Relaxed point defects in La2Hf2O5S2 (I4/mmm)

Each is one defect in a periodic cell, named by the atoms that it adds and removes. Nearby atoms may have rearranged, and its site needn't be the most stable one. Unless it was free, the lattice is the bulk crystal's, which may come from another functional.

One O vacancy (Hf18La18O44S18, charge +2), loosely relaxed in r2SCAN:
98
Lattice="12.083 0 0 0 12.083 0 6.0415 6.0415 12.0481" pbc="T T T"
O 4.028 0.015 0.006
O 8.055 0.015 0.004
O 12.082 0.022 0.012
O 4.027 4.01 0.005
O 8.056 4.009 0.005
O 12.082 4.006 0.013
O 4.012 8.056 0.008
O 8.071 8.055 0.007
Hf 4.024 4.015 1.925
Hf 8.057 4.015 1.925
Hf 12.082 4.219 1.926
Hf 4.015 8.055 1.929
Hf 8.066 8.055 1.928
Hf 12.083 8.057 1.895
Hf 12.082 11.889 1.923
Hf 4.024 12.096 1.926
Hf 8.057 12.095 1.923
O 1.96 3.892 2.401
O 10.12 3.895 2.402
O 6.041 4.047 2.43
O 3.971 6.028 2.448
O 12.085 6.079 2.404
O 6.041 8.052 2.435
O 12.084 10.032 2.405
O 3.973 10.083 2.447
O 6.041 12.065 2.434
O 1.96 12.218 2.401
O 10.12 12.213 2.401
O 4.063 2.014 2.484
O 8.017 2.013 2.49
O 8.108 6.028 2.453
O 1.999 8.056 2.453
O 10.083 8.054 2.45
O 8.107 10.083 2.452
La 6.035 6.047 4.073
La 10.043 6.067 4.133
La 14.128 6.066 4.134
La 10.041 10.041 4.132
La 14.13 10.048 4.133
La 6.036 10.057 4.073
La 6.031 14.101 4.08
La 2.166 14.097 4.21
La 9.934 14.097 4.2
S 12.081 3.91 4.709
S 12.083 12.198 4.706
S 4.041 4.057 4.914
S 8.042 4.052 4.915
S 4.027 8.056 4.903
S 8.054 8.054 4.904
S 12.084 8.059 4.886
S 4.047 12.052 4.914
S 8.04 12.057 4.914
S 6.043 6.043 7.14
S 10.088 6.02 7.118
S 14.075 6.024 7.119
S 6.048 10.069 7.14
S 10.088 10.089 7.118
S 14.075 10.086 7.119
S 6.046 14.098 7.143
S 10.075 14.099 7.14
S 14.084 14.1 7.143
La 4.03 4.033 7.977
La 8.05 4.035 7.982
La 12.082 4.023 8
La 4.035 8.059 7.968
La 8.054 8.053 7.969
La 12.081 8.054 7.964
La 4.03 12.081 7.978
La 8.051 12.08 7.984
La 12.086 12.088 8
O 8.058 6.043 9.603
O 12.083 6.037 9.599
O 16.108 6.044 9.599
O 6.043 8.055 9.608
O 10.073 8.054 9.587
O 14.093 8.055 9.584
O 8.058 10.066 9.601
O 12.083 10.072 9.599
O 16.108 10.069 9.6
O 6.04 12.076 9.61
O 10.076 12.081 9.607
O 14.091 12.08 9.608
O 8.058 14.098 9.603
O 12.083 14.097 9.607
O 16.108 14.097 9.601
O 6.039 16.117 9.609
O 10.075 16.112 9.607
O 14.09 16.113 9.607
Hf 6.041 6.048 10.117
Hf 10.07 6.045 10.125
Hf 14.096 6.045 10.123
Hf 6.041 10.062 10.118
Hf 10.07 10.064 10.124
Hf 14.096 10.064 10.124
Hf 6.041 14.097 10.095
Hf 10.064 14.096 10.126
Hf 14.101 14.097 10.125
O 6.042 14.097 12.03

One O vacancy (Hf18La18O44S18, charge +1, atomic moments summing to 0.4 μB), loosely relaxed in r2SCAN:
98
Lattice="12.083 0 0 0 12.083 0 6.0415 6.0415 12.0481" pbc="T T T"
O 4.029 0.005 0.001
O 8.054 0.006 0.001
O 12.082 0.017 0.012
O 4.028 4.02 0.001
O 8.054 4.02 0.001
O 12.082 4.006 0.013
O 4.019 8.056 0.002
O 8.064 8.057 0.002
Hf 4.026 4.022 1.927
Hf 8.055 4.022 1.927
Hf 12.082 4.132 1.934
Hf 4.021 8.056 1.929
Hf 8.06 8.057 1.929
Hf 12.082 8.056 1.918
Hf 12.082 11.978 1.934
Hf 4.026 12.089 1.927
Hf 8.056 12.089 1.927
O 1.989 3.961 2.42
O 6.041 4.04 2.439
O 10.092 3.963 2.42
O 3.998 6.036 2.448
O 8.083 6.036 2.449
O 12.084 6.051 2.419
O 6.041 8.056 2.441
O 3.998 10.075 2.449
O 12.082 10.059 2.42
O 6.041 12.072 2.44
O 10.092 12.148 2.421
O 1.989 12.152 2.42
O 4.052 2.014 2.463
O 8.032 2.014 2.464
O 2.005 8.055 2.454
O 10.077 8.055 2.452
O 8.084 10.076 2.45
La 6.04 6.042 4.08
La 10.053 6.043 4.111
La 14.115 6.039 4.113
La 6.041 10.07 4.083
La 10.053 10.064 4.114
La 14.112 10.071 4.112
La 6.042 14.096 4.085
La 10.022 14.099 4.129
La 14.149 14.098 4.133
S 12.082 3.978 4.817
S 12.08 12.133 4.816
S 4.031 4.034 4.909
S 8.054 4.034 4.91
S 4.018 8.055 4.906
S 8.062 8.053 4.908
S 12.084 8.053 4.893
S 4.031 12.078 4.909
S 8.056 12.078 4.911
S 6.042 6.044 7.143
S 10.075 6.037 7.128
S 14.089 6.038 7.129
S 6.043 10.067 7.144
S 10.075 10.073 7.13
S 14.088 10.073 7.13
S 6.043 14.098 7.144
S 10.064 14.099 7.134
S 14.1 14.098 7.136
La 4.03 4.031 7.965
La 8.051 4.032 7.967
La 12.085 4.021 7.969
La 4.03 8.056 7.962
La 8.051 8.054 7.965
La 12.082 8.055 7.963
La 4.031 12.08 7.967
La 8.051 12.08 7.97
La 12.082 12.092 7.969
O 8.055 6.042 9.603
O 12.083 6.037 9.596
O 16.11 6.043 9.601
O 6.04 8.054 9.606
O 10.071 8.054 9.593
O 14.095 8.055 9.592
O 8.055 10.067 9.604
O 12.083 10.073 9.596
O 16.11 10.068 9.602
O 6.041 12.078 9.611
O 10.071 12.081 9.601
O 14.095 12.081 9.601
O 8.056 14.097 9.601
O 12.083 14.097 9.603
O 16.11 14.097 9.6
O 6.04 16.114 9.609
O 10.071 16.112 9.599
O 14.095 16.112 9.6
Hf 6.041 6.045 10.12
Hf 10.07 6.042 10.119
Hf 14.096 6.042 10.119
Hf 6.041 10.063 10.121
Hf 10.07 10.067 10.119
Hf 14.096 10.067 10.119
Hf 6.041 14.097 10.109
Hf 10.068 14.097 10.118
Hf 14.098 14.097 10.118
O 6.042 14.097 12.044

One S vacancy (Hf18La18O45S17, charge +2), loosely relaxed in r2SCAN:
98
Lattice="12.083 0 0 0 12.083 0 6.0415 6.0415 12.0481" pbc="T T T"
O 4.01 4.011 0.003
O 8.071 4.01 0.002
O 12.082 3.971 0.012
O 4.011 8.071 0.002
O 8.071 8.071 0.001
O 12.082 8.114 0.012
O 3.968 12.083 0.011
O 8.112 12.083 0.012
Hf 4.035 4.037 1.923
Hf 8.045 4.036 1.922
Hf 12.082 4.025 1.941
Hf 4.035 8.047 1.922
Hf 8.045 8.047 1.921
Hf 12.081 8.061 1.94
Hf 4.022 12.084 1.939
Hf 8.057 12.083 1.94
Hf 12.082 12.085 1.857
O 4.005 2.015 2.45
O 2.013 4.009 2.449
O 6.04 4.022 2.435
O 10.067 4.008 2.449
O 4.021 6.042 2.436
O 8.06 6.041 2.436
O 12.082 6.042 2.405
O 2.012 8.075 2.449
O 6.04 8.06 2.435
O 10.067 8.076 2.449
O 4.004 10.07 2.448
O 6.04 12.084 2.404
O 8.076 2.014 2.451
O 8.075 10.069 2.45
O 12.083 1.957 2.559
O 12.082 10.127 2.555
O 1.954 12.084 2.561
O 10.127 12.083 2.562
La 2.074 2.08 4.059
La 10.012 2.077 4.059
La 6.041 6.042 4.081
La 10.075 6.043 4.089
La 14.091 6.041 4.09
La 2.073 10.006 4.056
La 10.01 10.008 4.058
La 6.039 10.069 4.088
La 6.039 14.096 4.09
S 4.03 4.033 4.898
S 8.052 4.032 4.898
S 12.083 4.024 4.886
S 4.029 8.048 4.898
S 8.053 8.049 4.897
S 12.081 8.06 4.885
S 4.022 12.084 4.883
S 8.06 12.084 4.885
S 6.042 6.042 7.136
S 10.072 6.043 7.124
S 14.09 6.043 7.126
S 6.042 10.076 7.127
S 10.137 10.141 7.067
S 14.024 10.14 7.068
S 10.14 14.028 7.07
S 14.022 14.027 7.069
S 6.042 14.092 7.128
La 4.017 4.022 7.942
La 8.064 4.023 7.945
La 4.018 8.065 7.943
La 8.063 8.064 7.942
La 12.081 4.033 7.953
La 12.08 8.054 7.953
La 4.028 12.081 7.953
La 8.054 12.081 7.956
La 12.08 12.079 8.155
O 8.059 6.042 9.576
O 12.082 6.042 9.62
O 16.105 6.043 9.574
O 6.04 8.06 9.574
O 10.065 8.057 9.579
O 14.098 8.057 9.579
O 8.056 10.066 9.58
O 12.082 10.068 9.635
O 16.108 10.067 9.579
O 6.04 12.083 9.62
O 10.068 12.083 9.635
O 14.096 12.083 9.633
O 8.056 14.101 9.579
O 12.082 14.097 9.631
O 16.108 14.1 9.577
O 6.04 16.107 9.575
O 10.067 16.109 9.579
O 14.098 16.108 9.578
Hf 6.04 6.042 10.059
Hf 10.064 6.041 10.119
Hf 14.101 6.041 10.119
Hf 6.041 10.065 10.12
Hf 10.054 10.054 10.131
Hf 14.11 10.055 10.13
Hf 6.04 14.102 10.12
Hf 10.054 14.111 10.131
Hf 14.11 14.111 10.129
O 6.038 6.045 12.003

One S vacancy (Hf18La18O45S17, charge +1, atomic moments summing to 0.3 μB), loosely relaxed in r2SCAN:
98
Lattice="12.083 0 0 0 12.083 0 6.0415 6.0415 12.0481" pbc="T T T"
O 3.996 0 0.002
O 4.016 4.018 0.005
O 8.065 4.017 0.004
O 12.083 3.998 0.002
O 4.016 8.066 0.004
O 8.065 8.066 0.004
O 12.082 8.086 0.002
O 8.084 12.083 0.002
Hf 4.027 4.03 1.932
Hf 8.052 4.029 1.931
Hf 12.082 4.027 1.932
Hf 4.027 8.055 1.931
Hf 8.053 8.055 1.931
Hf 12.081 8.057 1.932
Hf 4.024 12.084 1.931
Hf 8.055 12.083 1.932
Hf 12.081 12.084 1.893
O 4.01 2.011 2.45
O 8.071 2.011 2.449
O 2.009 4.012 2.45
O 6.04 4.023 2.442
O 10.071 4.011 2.449
O 4.022 6.042 2.442
O 8.059 6.042 2.441
O 12.083 6.042 2.421
O 2.009 8.072 2.449
O 6.04 8.06 2.44
O 10.071 8.072 2.448
O 4.009 10.073 2.449
O 8.07 10.073 2.449
O 6.039 12.083 2.421
O 12.082 1.987 2.491
O 12.08 10.097 2.491
O 1.985 12.084 2.49
O 10.095 12.082 2.492
La 6.043 6.044 4.082
La 10.073 6.043 4.085
La 14.092 6.043 4.087
La 6.041 10.072 4.086
La 10.06 10.061 4.068
La 14.101 10.062 4.065
La 6.042 14.093 4.086
La 10.061 14.102 4.064
La 14.102 14.104 4.067
S 4.022 4.022 4.898
S 8.061 4.023 4.901
S 12.082 4.016 4.896
S 4.02 8.061 4.899
S 8.061 8.059 4.899
S 12.081 8.067 4.896
S 4.015 12.084 4.893
S 8.066 12.083 4.896
S 6.041 6.041 7.133
S 10.072 6.042 7.133
S 14.089 6.041 7.134
S 6.042 10.073 7.134
S 10.11 10.112 7.096
S 14.057 10.108 7.097
S 6.041 14.094 7.135
S 10.108 14.06 7.097
S 14.054 14.059 7.096
La 4.024 4.027 7.947
La 8.057 8.059 7.948
La 8.055 4.029 7.951
La 12.081 4.029 7.957
La 4.027 8.053 7.95
La 12.08 8.058 7.958
La 4.027 12.081 7.957
La 8.057 12.081 7.959
La 12.083 12.083 8.057
O 8.057 6.043 9.589
O 12.082 6.042 9.611
O 16.107 6.04 9.588
O 6.041 8.057 9.588
O 10.066 8.058 9.589
O 14.098 8.058 9.588
O 8.057 10.067 9.589
O 12.082 10.073 9.62
O 16.108 10.066 9.587
O 6.041 12.083 9.611
O 10.072 12.084 9.619
O 14.094 12.083 9.619
O 8.057 14.1 9.588
O 12.082 14.095 9.618
O 16.107 14.099 9.587
O 6.04 16.108 9.588
O 10.066 16.108 9.588
O 14.097 16.108 9.587
Hf 6.04 6.041 10.085
Hf 10.066 6.042 10.115
Hf 14.098 6.041 10.115
Hf 6.041 10.067 10.115
Hf 10.062 10.063 10.128
Hf 14.103 10.063 10.126
Hf 6.04 14.099 10.115
Hf 10.062 14.103 10.127
Hf 14.103 14.103 10.127
O 6.038 6.044 12.023

One La vacancy (Hf18La17O45S18, charge -3), loosely relaxed in r2SCAN:
98
Lattice="12.083 0 0 0 12.083 0 6.0415 6.0415 12.0481" pbc="T T T"
O 4.03 0 0
O 8.053 0 -0.001
O 0 4.031 0.001
O 0 8.054 -0.001
O 12.083 12.083 0.021
Hf 4.02 4.022 1.908
Hf 8.061 4.022 1.909
Hf 12.083 4.024 1.927
Hf 4.02 8.063 1.908
Hf 8.061 8.063 1.907
Hf 12.082 8.062 1.926
Hf 4.022 12.084 1.927
Hf 8.06 12.084 1.926
Hf 12.083 12.085 1.972
O 4.031 2.014 2.442
O 8.051 2.013 2.442
O 12.085 2.028 2.432
O 2.012 4.033 2.443
O 6.041 4.027 2.415
O 10.07 4.032 2.441
O 4.026 6.043 2.415
O 8.054 6.043 2.413
O 12.084 6.043 2.445
O 2.012 8.052 2.443
O 6.041 8.056 2.414
O 10.07 8.052 2.439
O 4.03 10.072 2.441
O 8.051 10.072 2.44
O 12.082 10.058 2.432
O 2.026 12.087 2.433
O 6.041 12.084 2.444
O 10.056 12.084 2.432
La 6.042 6.041 4.061
La 10.062 6.044 4.079
La 14.102 6.042 4.085
La 6.043 10.064 4.081
La 10.071 10.071 4.136
La 14.091 10.075 4.138
La 6.041 14.101 4.083
La 10.074 14.094 4.136
La 14.095 14.096 4.14
S 12.08 12.085 4.811
S 4.04 4.039 4.872
S 8.045 4.037 4.872
S 12.081 4.032 4.888
S 4.039 8.044 4.87
S 8.043 8.043 4.872
S 12.082 8.05 4.888
S 4.03 12.084 4.886
S 8.053 12.087 4.887
S 6.041 6.044 7.117
S 10.085 6.042 7.124
S 14.08 6.041 7.124
S 6.04 10.085 7.126
S 6.044 14.086 7.125
S 10.055 10.051 7.166
S 14.113 10.056 7.163
S 10.051 14.116 7.163
S 14.11 14.115 7.165
La 4.011 4.015 7.964
La 8.068 4.018 7.968
La 4.011 8.072 7.969
La 8.069 8.072 7.968
La 12.086 8.129 7.981
La 8.127 12.08 7.981
La 16.038 12.086 7.979
La 12.085 16.039 7.98
O 8.045 6.043 9.609
O 12.083 6.041 9.615
O 16.121 6.041 9.608
O 6.04 8.045 9.609
O 10.029 8.036 9.591
O 14.138 8.036 9.593
O 8.035 10.028 9.593
O 16.129 10.03 9.591
O 6.041 12.084 9.616
O 8.036 14.139 9.59
O 16.129 14.139 9.59
O 6.04 16.122 9.608
O 10.028 16.13 9.589
O 14.138 16.13 9.59
O 12.082 14.272 9.749
O 12.083 9.895 9.751
O 9.895 12.083 9.751
O 14.271 12.084 9.751
Hf 6.041 6.042 10.134
Hf 10.069 6.041 10.103
Hf 14.097 6.041 10.103
Hf 6.041 10.07 10.104
Hf 10.104 10.105 10.082
Hf 14.062 10.105 10.082
Hf 6.041 14.098 10.103
Hf 10.104 14.062 10.083
Hf 14.061 14.063 10.082
O 10.041 10.043 12.04
O 14.123 10.043 12.04
O 10.041 14.124 12.04
O 14.122 14.125 12.039

One La vacancy (Hf18La17O45S18, charge -2, atomic moments summing to 0.7 μB), loosely relaxed in r2SCAN:
98
Lattice="12.083 0 0 0 12.083 0 6.0415 6.0415 12.0481" pbc="T T T"
O 12.083 12.082 0.022
Hf 4.021 4.023 1.908
Hf 8.06 4.024 1.908
Hf 12.082 4.025 1.925
Hf 4.022 8.062 1.907
Hf 8.061 8.063 1.907
Hf 12.084 8.062 1.924
Hf 4.023 12.084 1.924
Hf 8.059 12.086 1.924
Hf 12.083 12.085 1.97
O 4.032 2.015 2.448
O 8.05 2.015 2.443
O 12.083 2.027 2.438
O 2.013 4.033 2.448
O 6.039 4.03 2.425
O 10.069 4.033 2.443
O 4.028 6.041 2.425
O 8.053 6.045 2.425
O 12.084 6.043 2.447
O 2.013 8.052 2.444
O 6.043 8.054 2.424
O 10.069 8.052 2.444
O 4.032 10.071 2.442
O 8.051 10.071 2.444
O 12.082 10.059 2.438
O 2.026 12.085 2.438
O 6.041 12.085 2.446
O 10.057 12.085 2.438
La 6.041 6.042 4.059
La 10.067 6.041 4.076
La 14.099 6.046 4.08
La 6.04 10.068 4.076
La 10.071 10.073 4.112
La 14.098 10.069 4.13
La 6.046 14.1 4.08
La 10.066 14.098 4.13
La 14.092 14.094 4.113
S 12.081 12.084 4.839
S 4.032 4.032 4.904
S 8.041 4.044 4.885
S 12.083 4.032 4.899
S 4.043 8.041 4.883
S 8.051 8.051 4.904
S 12.08 8.053 4.898
S 4.031 12.086 4.897
S 8.053 12.082 4.899
S 6.041 6.043 7.108
S 10.083 6.047 7.118
S 14.081 6.036 7.119
S 6.047 10.085 7.119
S 10.061 10.062 7.139
S 6.036 14.085 7.12
S 14.102 14.107 7.141
S 14.1 10.064 7.159
S 10.064 14.104 7.16
La 4.02 4.023 7.976
La 8.072 4.014 7.972
La 4.009 8.074 7.97
La 8.061 8.063 7.978
La 12.088 8.118 7.986
La 8.119 12.09 7.991
La 16.045 12.076 7.988
La 12.075 16.048 7.989
O 8.044 6.042 9.603
O 12.083 6.042 9.61
O 16.122 6.043 9.602
O 6.04 8.044 9.602
O 10.028 8.038 9.579
O 14.135 8.037 9.585
O 8.037 10.028 9.58
O 16.128 10.031 9.585
O 6.04 12.084 9.61
O 8.037 14.137 9.585
O 16.128 14.139 9.577
O 6.04 16.123 9.601
O 10.03 16.129 9.585
O 14.138 16.129 9.578
O 12.079 9.895 9.739
O 9.896 12.08 9.74
O 14.27 12.087 9.74
O 12.086 14.271 9.74
Hf 6.041 6.042 10.137
Hf 10.068 6.042 10.105
Hf 14.098 6.041 10.104
Hf 6.041 10.068 10.106
Hf 10.104 10.104 10.089
Hf 14.057 10.109 10.084
Hf 6.041 14.099 10.105
Hf 10.108 14.058 10.085
Hf 14.062 14.063 10.089
O 10.07 6.044 12.046
O 14.096 6.04 12.046
O 10.042 10.045 12.041
O 14.117 10.049 12.039
O 6.044 10.071 12.047
O 6.039 14.097 12.046
O 10.048 14.118 12.039
O 14.122 14.124 12.04

One Hf vacancy (Hf17La18O45S18, charge -4), loosely relaxed in r2SCAN:
98
Lattice="12.083 0 0 0 12.083 0 6.0415 6.0415 12.0481" pbc="T T T"
Hf 4.032 4.034 1.932
Hf 8.05 4.034 1.932
Hf 12.083 4.051 1.917
Hf 12.083 8.036 1.916
Hf 4.032 8.052 1.931
Hf 8.05 8.052 1.931
Hf 4.048 12.084 1.917
Hf 8.034 12.084 1.915
O 4.089 2.034 2.396
O 7.994 2.034 2.394
O 2.033 4.09 2.395
O 6.041 4.062 2.442
O 10.05 4.09 2.395
O 4.061 6.043 2.443
O 8.022 6.043 2.443
O 2.033 7.995 2.395
O 6.041 8.022 2.443
O 10.05 7.994 2.396
O 4.09 10.051 2.395
O 7.994 10.051 2.394
O 12.083 6.044 2.518
O 6.041 12.084 2.518
O 12.083 2.236 2.621
O 12.082 9.849 2.622
O 2.234 12.086 2.621
O 9.848 12.084 2.62
La 10.161 10.164 3.923
La 14.004 10.164 3.921
La 10.162 14.005 3.925
La 14.004 14.006 3.924
La 6.042 6.04 4.073
La 10.082 6.04 4.094
La 14.086 6.041 4.094
La 6.043 10.083 4.093
La 6.043 14.086 4.094
S 4.008 4.008 4.886
S 8.075 4.007 4.887
S 4.007 8.075 4.886
S 8.078 8.074 4.886
S 12.083 4.082 4.993
S 12.083 8.003 4.994
S 4.081 12.084 4.992
S 8.001 12.084 4.992
S 12.082 12.082 5.071
S 6.041 6.041 7.055
S 10.054 6.044 7.153
S 14.11 6.044 7.153
S 6.041 10.055 7.154
S 10.058 10.056 7.18
S 14.107 10.057 7.18
S 6.039 14.112 7.154
S 10.056 14.108 7.18
S 14.109 14.108 7.18
La 12.08 4.031 7.947
La 12.081 8.052 7.949
La 4.032 12.083 7.948
La 8.05 12.084 7.946
La 4.048 4.05 7.963
La 8.03 4.05 7.964
La 4.05 8.031 7.964
La 8.03 8.032 7.965
La 12.081 12.084 7.957
O 8.082 6.041 9.559
O 12.082 6.041 9.572
O 16.083 6.041 9.56
O 6.04 8.082 9.561
O 10.072 8.058 9.614
O 14.092 8.058 9.613
O 8.057 10.073 9.613
O 12.082 10.07 9.617
O 16.107 10.073 9.613
O 6.041 12.082 9.573
O 10.069 12.082 9.617
O 14.097 12.083 9.617
O 8.057 14.092 9.614
O 12.083 14.097 9.617
O 16.108 14.093 9.613
O 6.04 16.083 9.558
O 10.072 16.107 9.613
O 14.091 16.108 9.612
Hf 10.061 6.041 10.101
Hf 14.104 6.041 10.1
Hf 6.041 10.061 10.101
Hf 10.068 10.068 10.104
Hf 14.097 10.068 10.104
Hf 6.041 14.104 10.101
Hf 10.068 14.097 10.104
Hf 14.097 14.098 10.104
Hf 6.041 6.04 10.209
O 6.042 6.037 11.986
O 10.093 6.042 12.017
O 14.071 6.042 12.016
O 6.041 10.095 12.017
O 10.08 10.082 12.037
O 14.083 10.083 12.037
O 6.041 14.073 12.017
O 10.081 14.085 12.037
O 14.084 14.086 12.036

One interstitial S atom (Hf18La18O45S19, charge -2), loosely relaxed in r2SCAN:
100
Lattice="12.083 0 0 0 12.083 0 6.0415 6.0415 12.0481" pbc="T T T"
O 0.728 0.235 0.004
O 7.356 0.25 0.002
O 4.029 4.003 0.003
O 8.076 4.01 0.002
O 12.063 4.013 0.002
O 0.021 8.014 0.002
O 4.029 8.039 0.002
O 8.037 8.015 0.002
O 4.03 12.041 0.003
Hf 8.097 12.065 1.777
Hf 12.024 12.058 1.765
Hf 4.025 3.998 1.935
Hf 8.061 3.993 1.933
Hf 12.073 3.99 1.933
Hf 4.026 8.042 1.935
Hf 8.06 8.055 1.931
Hf 12.076 8.056 1.93
Hf 4.023 12.059 1.927
O 4.027 1.986 2.435
O 8.068 1.973 2.423
O 12.059 1.968 2.407
O 2.006 3.996 2.424
O 6.043 4.003 2.427
O 10.066 4.009 2.438
O 4.022 6.02 2.428
O 8.058 6.023 2.436
O 12.079 6.023 2.433
O 2.01 8.04 2.43
O 6.043 8.035 2.431
O 10.068 8.041 2.436
O 4.029 10.052 2.437
O 8.036 10.071 2.428
O 12.098 10.073 2.426
O 2.011 12.054 2.505
O 6.052 12.054 2.503
O 10.058 12.119 2.697
La 6.048 6.024 4.072
La 10.072 6.022 4.065
La 14.084 6.022 4.067
La 6.058 10.08 4.072
La 10.075 10.11 4.09
La 14.068 10.087 4.065
La 6.058 14.046 4.067
La 10.073 14.033 4.113
La 14.067 14.04 4.06
S 4.021 3.993 4.87
S 8.058 3.998 4.884
S 12.082 3.999 4.881
S 4.02 8.047 4.866
S 12.071 8.046 4.885
S 8.071 8.051 4.885
S 4.028 12.067 4.934
S 8.024 12.062 5.005
S 12.108 12.064 5.008
S 6.075 6.023 7.047
S 14.068 6.019 7.046
S 10.071 6.028 7.113
S 6.044 10.038 7.17
S 10.068 10.034 7.183
S 14.102 10.039 7.169
S 6.034 14.092 7.167
S 10.069 14.086 7.186
S 14.112 14.098 7.168
La 4.035 7.996 7.942
La 8.033 4.038 7.989
La 12.099 4.036 7.984
La 4.039 4.065 7.962
La 8.03 8.005 7.998
La 12.105 8.007 7.99
La 4.036 12.067 7.984
La 8.046 12.063 7.984
La 12.093 12.064 7.977
O 16.108 6.077 9.354
O 8.059 6.012 9.544
O 12.094 6.011 9.545
O 6.021 8.008 9.648
O 10.076 8.025 9.618
O 14.12 8.013 9.633
O 8.055 10.038 9.631
O 12.092 10.044 9.628
O 16.114 10.057 9.613
O 6.043 12.064 9.619
O 10.074 12.058 9.624
O 14.105 12.065 9.615
O 8.057 14.077 9.626
O 12.091 14.075 9.622
O 16.115 14.082 9.616
O 6.064 16.114 9.628
O 10.075 16.092 9.617
O 14.083 16.114 9.623
Hf 10.07 6.017 10.127
Hf 6.037 10.03 10.118
Hf 10.073 10.037 10.119
Hf 14.109 10.033 10.119
Hf 6.04 14.095 10.121
Hf 10.073 14.081 10.116
Hf 14.107 14.095 10.122
Hf 5.985 6.015 10.29
Hf 14.152 6.021 10.278
S 16.139 17.326 12.044

One interstitial S atom (Hf18La18O45S19, charge -1, atomic moments summing to 0.7 μB), loosely relaxed in r2SCAN:
100
Lattice="12.083 0 0 0 12.083 0 6.0415 6.0415 12.0481" pbc="T T T"
O 0.73 0.248 0.007
O 4.028 4.007 0.002
O 8.066 4.017 0.003
O 12.076 4.018 0.004
O 0.035 8.005 0.002
O 4.027 8.038 0.001
O 8.023 8.005 0.002
O 4.028 12.045 0.002
Hf 8.027 12.076 1.79
Hf 12.132 12.079 1.805
Hf 4.033 4.003 1.936
Hf 8.061 4.003 1.934
Hf 12.088 4.004 1.935
Hf 4.032 8.039 1.935
Hf 8.057 8.048 1.93
Hf 12.091 8.048 1.93
Hf 4.035 12.063 1.928
O 4.034 1.989 2.445
O 8.074 1.975 2.417
O 12.085 1.98 2.422
O 2.018 4.007 2.443
O 6.049 4.003 2.439
O 10.075 4.005 2.44
O 4.033 6.02 2.443
O 8.064 6.024 2.444
O 12.089 6.025 2.444
O 2.021 8.032 2.446
O 6.044 8.033 2.443
O 10.075 8.053 2.433
O 4.032 10.053 2.444
O 8.031 10.073 2.409
O 12.122 10.071 2.407
O 2.03 12.061 2.518
O 6.04 12.059 2.512
O 10.081 12.071 2.51
La 6.045 6.024 4.088
La 10.078 6.029 4.076
La 14.099 6.026 4.091
La 6.057 10.063 4.084
La 10.078 10.095 4.057
La 14.09 10.065 4.089
La 10.08 14.04 4.072
La 6.055 14.065 4.087
La 14.095 14.065 4.092
S 4.031 4 4.899
S 8.069 3.995 4.889
S 12.08 3.998 4.892
S 4.031 8.044 4.898
S 8.069 8.052 4.888
S 12.078 8.053 4.89
S 4.036 12.063 4.939
S 8.054 12.064 4.947
S 12.092 12.064 4.947
S 6.038 6.025 7.109
S 10.062 6.023 7.109
S 14.097 6.021 7.112
S 6.034 10.038 7.164
S 10.065 10.04 7.155
S 14.104 10.038 7.163
S 6.032 14.098 7.164
S 10.066 14.089 7.153
S 14.105 14.098 7.164
La 8.04 4.03 7.966
La 12.086 4.029 7.961
La 4.025 4.053 7.997
La 4.022 8.001 7.984
La 8.044 8.018 7.967
La 12.085 8.017 7.962
La 4.026 12.072 7.974
La 8.053 12.066 7.964
La 12.081 12.065 7.964
O 8.06 6.018 9.542
O 12.065 6.017 9.536
O 16.101 6.033 9.566
O 6.027 8.017 9.636
O 10.065 8.03 9.609
O 14.096 8.021 9.63
O 8.05 10.044 9.613
O 12.081 10.046 9.61
O 16.108 10.045 9.614
O 6.034 12.065 9.608
O 10.066 12.06 9.609
O 14.096 12.066 9.608
O 8.054 14.075 9.607
O 12.078 14.074 9.604
O 16.108 14.097 9.618
O 6.073 16.114 9.639
O 10.065 16.093 9.608
O 14.053 16.112 9.637
Hf 10.063 6.021 10.124
Hf 6.039 10.045 10.121
Hf 10.066 10.043 10.117
Hf 14.095 10.046 10.12
Hf 6.042 14.09 10.122
Hf 10.066 14.079 10.115
Hf 14.091 14.09 10.122
Hf 14.042 6.036 10.247
Hf 6.08 6.034 10.262
O 13.369 6.289 12.046
S 16.111 17.185 12.036
